Relaxed point defects in In3AlAs4 (P-43m)

Each is one defect in a periodic cell, named by the atoms that it adds and removes. Nearby atoms may have rearranged, and its site needn't be the most stable one. Unless it was free, the lattice is the bulk crystal's, which may come from another functional.

One interstitial B atom (Al6As24BIn18, charge -3), loosely relaxed in r2SCAN+rVV10:
49
Lattice="-5.9717 -5.9717 5.9717 -5.9717 5.9717 5.9717 -5.9717 0 -11.9433" pbc="T T T"
As -7.258 1.278 -7.581
In -9.049 2.703 -6.357
In -8.971 -2.921 -6.186
Al -11.922 0.004 -5.976
Al -5.979 -0.003 -5.881
As -10.131 -4.794 -4.782
As -7.471 -1.466 -4.555
As -10.446 1.381 -4.582
As -13.148 -1.592 -4.543
As -4.802 1.579 -4.344
In -11.759 3.179 -3.156
In -11.526 -3.194 -3.037
In -14.688 -0.063 -3.025
In -3.067 0.09 -3.04
In -6.096 -3.017 -2.933
In -9.017 -0.138 -2.902
In -6.519 3.336 -2.836
As -13.271 1.656 -1.675
As -4.562 -1.393 -1.464
As -7.492 1.36 -1.37
As -10.487 4.645 -1.388
As -10.746 -1.311 -1.337
As -7.291 -4.188 -0.934
Al -6.002 -0.015 -0.003
In -9.096 2.928 0.019
In -9.244 -2.824 0.162
Al -12.51 0.478 0.333
As -13.589 -1.615 0.889
As -4.512 1.45 1.336
As -7.503 4.563 1.388
As -7.438 -1.381 1.481
B -14.278 0.278 1.491
As -10.571 1.409 1.555
In -2.924 -0.021 2.823
In -6.015 2.991 2.842
In -5.937 -2.994 2.899
In -8.944 0.011 3.093
In -14.111 -0.31 3.671
As -4.563 -1.326 4.407
As -7.355 -4.538 4.463
As -7.352 1.476 4.546
As -10.525 -1.44 4.571
In -8.87 -2.945 5.916
In -8.984 2.997 5.908
Al -11.905 0.025 6.042
As -7.333 4.58 7.202
As -10.367 1.375 7.443
As -10.483 -1.465 10.301
Al -11.828 0.002 11.774

One interstitial B atom (Al6As24BIn18, charge -2, atomic moments summing to 0.4 μB), loosely relaxed in r2SCAN+rVV10:
49
Lattice="-5.9717 -5.9717 5.9717 -5.9717 5.9717 5.9717 -5.9717 0 -11.9433" pbc="T T T"
In -9.034 -0.048 -8.802
As -7.337 1.469 -7.459
As -10.321 -1.589 -7.15
In -8.477 3.487 -6.164
Al -11.778 0.06 -6.029
Al -6.052 0.011 -5.939
As -10.26 1.681 -4.8
As -10.453 -4.634 -4.662
As -13.302 -1.374 -4.595
As -7.429 -1.448 -4.548
As -4.65 1.5 -4.503
In -11.863 3.085 -3.298
In -11.859 -3.058 -3.159
In -9.017 0.071 -3.141
In -3.056 0.063 -2.995
In -6.012 -2.761 -2.76
In -6.014 2.967 -2.779
As -13.548 1.594 -2.047
As -10.444 -1.5 -1.632
As -7.565 -4.456 -1.399
As -7.527 1.375 -1.363
As -4.528 -1.266 -1.271
As -10.71 4.394 -1.304
Al -12.358 -0.203 -0.875
In -9.017 -2.896 0.099
Al -6.036 0.086 0.121
In -9.185 2.795 0.13
In -13.997 2.078 0.511
B -12.39 0.458 1.081
As -1.48 -1.264 1.363
As -7.573 4.502 1.42
As -7.465 -1.34 1.545
As -4.552 1.453 1.536
As -10.734 1.404 1.796
As -13.308 -1.201 1.881
In -6.046 3.03 2.993
In -5.904 -2.806 3.091
In -15.215 -0.038 3.21
In -9.032 0.002 3.175
As -7.425 -4.467 4.459
As -7.399 1.461 4.604
As -10.557 -1.451 4.738
Al -6.006 -5.915 5.854
Al -12.146 0.029 5.959
In -8.972 3.014 6.026
In -8.909 -3.02 6.058
As -10.734 1.524 7.3
In -9.167 -0.017 8.68
As -10.54 -1.384 10.447

One interstitial B atom (Al6As24BIn18, atomic moments summing to 0.5 μB), loosely relaxed in r2SCAN+rVV10:
49
Lattice="-5.9717 -5.9717 5.9717 -5.9717 5.9717 5.9717 -5.9717 0 -11.9433" pbc="T T T"
In -9.029 -0.028 -8.81
As -7.349 1.504 -7.44
As -10.293 -1.599 -7.164
Al -11.81 0.009 -6.067
Al -6.025 0.037 -5.953
In -8.787 3.183 -6.012
As -10.395 1.558 -4.659
As -10.468 -4.61 -4.592
As -7.391 -1.455 -4.549
As -4.646 1.475 -4.479
In -11.874 3.186 -3.263
In -11.9 -2.987 -3.127
In -8.978 0.016 -3.085
In -3.042 0.031 -2.988
In -6.016 -2.791 -2.758
In -6.012 2.997 -2.824
As -13.592 1.627 -2.095
As -10.49 -1.454 -1.533
As -7.554 -4.457 -1.381
As -7.506 1.393 -1.379
As -4.519 -1.305 -1.283
As -10.641 4.435 -1.311
Al -12.144 0.178 -0.875
Al -6.026 0.068 0.101
In -9.153 2.807 0.123
In -9.018 -2.92 0.15
In -14.153 2.214 0.387
B -12.456 0.542 1.147
As -1.482 -1.238 1.347
As -7.552 4.487 1.428
As -7.445 -1.352 1.537
As -4.556 1.439 1.528
As -13.304 -1.252 1.667
As -10.707 1.363 1.786
In -6.021 3.027 2.996
In -5.888 -2.821 3.084
In -15.12 -0.025 3.174
In -8.997 -0.038 3.191
As -7.404 -4.484 4.443
As -7.383 1.46 4.592
As -10.569 -1.453 4.721
Al -5.981 -5.895 5.857
In -8.935 -3.073 6.017
Al -12.129 0.021 5.972
In -8.952 2.997 6.026
As -7.356 -1.41 7.294
As -10.709 1.511 7.31
In -9.16 -0.077 8.636
As -10.499 -1.383 10.464

One interstitial B atom (Al12As48BIn36, charge +2, atomic moments summing to 0.5 μB), loosely relaxed in r2SCAN+rVV10:
97
Lattice="5.9717 11.9433 5.9717 5.9717 5.9717 -11.9433 -5.9717 11.9433 -5.9717" pbc="T T T"
In 2.953 17.914 -14.645
As 4.501 13.406 -13.378
As 4.545 25.31 -13.358
As 1.359 16.402 -13.302
As 4.587 19.383 -13.303
Al 5.952 11.979 -11.955
In 2.965 14.9 -11.863
Al -0.005 17.897 -11.895
Al 5.982 17.907 -11.895
In 2.983 20.918 -11.892
As 4.578 10.482 -10.545
As 1.394 13.329 -10.451
As -1.481 16.49 -10.493
As 4.53 16.486 -10.495
As 1.421 19.34 -10.504
As 7.406 19.353 -10.506
As 4.548 22.466 -10.489
As 7.386 25.288 -10.521
In 3.05 11.925 -8.958
In 8.957 17.911 -8.955
In 8.951 23.876 -8.957
In 5.945 26.837 -8.984
In 6.029 8.963 -8.947
In 8.939 11.994 -8.943
In 5.978 14.934 -8.948
In -0.008 14.958 -8.919
In 2.977 17.917 -8.946
In 0.005 20.905 -8.946
In 5.968 20.888 -8.944
In 2.983 23.896 -8.947
As 4.599 7.356 -7.43
As 1.495 10.466 -7.447
As 7.431 10.519 -7.396
As 4.568 13.365 -7.396
As 1.428 16.479 -7.371
As 7.406 16.488 -7.402
As 4.547 19.329 -7.388
As 1.436 22.457 -7.402
As 7.404 22.455 -7.397
As 4.551 25.309 -7.386
As -1.561 13.243 -7.229
In 3.059 8.943 -5.997
Al 0.179 11.909 -5.999
Al 5.981 11.936 -5.965
In 3.025 14.931 -5.97
In 8.956 14.928 -5.975
In -3.024 15.217 -5.983
Al 0.003 17.933 -5.985
Al 5.979 17.899 -5.971
In 2.991 20.895 -5.982
In 8.955 20.885 -5.98
Al 5.976 23.871 -5.97
B -2.597 12.319 -5.609
As -1.578 10.683 -4.683
As -4.325 13.212 -4.702
As 1.386 7.472 -4.592
As 1.432 19.335 -4.571
As 7.4 19.34 -4.555
As 4.556 10.514 -4.542
As 1.463 13.381 -4.543
As 7.407 13.371 -4.549
As -1.395 16.546 -4.496
As 4.555 16.489 -4.534
As 10.513 16.488 -4.543
As 4.553 22.45 -4.545
In -0.067 20.841 -3.062
In 2.956 6.053 -3.014
In -0.018 9.013 -2.969
In 3.023 11.954 -2.982
In 0.011 14.913 -2.994
In 5.982 14.922 -2.987
In 2.98 17.912 -2.998
In 8.952 17.916 -2.996
In 5.971 20.879 -2.998
In 2.917 23.819 -3.049
As 1.347 4.616 -1.52
As 1.367 22.388 -1.515
As 4.533 7.409 -1.432
As 1.416 10.564 -1.443
As 4.562 13.377 -1.421
As 1.431 16.476 -1.443
As 7.406 16.497 -1.436
As 4.555 19.329 -1.434
In 2.907 20.831 -0.083
Al -0.018 23.799 -0.069
In 2.959 8.96 -0.025
Al 5.968 11.92 -0.009
In 2.989 14.924 -0.004
In 8.953 14.926 -0.018
Al -0.008 17.884 -0.01
Al 5.97 17.901 -0.002
As 1.411 7.414 1.412
As 4.509 10.52 1.402
As 7.389 13.375 1.398
As 4.537 16.491 1.429
In 5.942 14.89 2.956
As 4.554 13.358 4.552
